Relaxed structures from a DFT study of gaseous IF3; name: iodine trifluoride

They can include metastable forms and fragments. An ion may have rearranged or come apart. Learned potentials proposed many of the starting structures.

The neutral form of IF3 (3 F and 1 I atoms, singlet), relaxed in ωB97X-D3(BJ):
4
pbc="F F F"
I 0.542 -0.015 -0.187
F 0.866 1.144 1.326
F -1.214 0.034 0.419
F -0.194 -1.163 -1.557

The cation of IF3 (3 F and 1 I atoms, charge +1, doublet), relaxed in ωB97X-D3(BJ):
4
pbc="F F F"
I 0.473 0.144 -0.288
F 0.561 1.404 1.075
F -0.618 -0.757 0.837
F -0.416 -0.792 -1.623

The anion of IF3 (3 F and 1 I atoms, charge -1, doublet), relaxed in ωB97X-D3(BJ):
4
pbc="F F F"
I 0.459 -0.175 0.199
F 0.513 1.262 1.644
F -1.499 0.572 -0.655
F 0.528 -1.658 -1.188
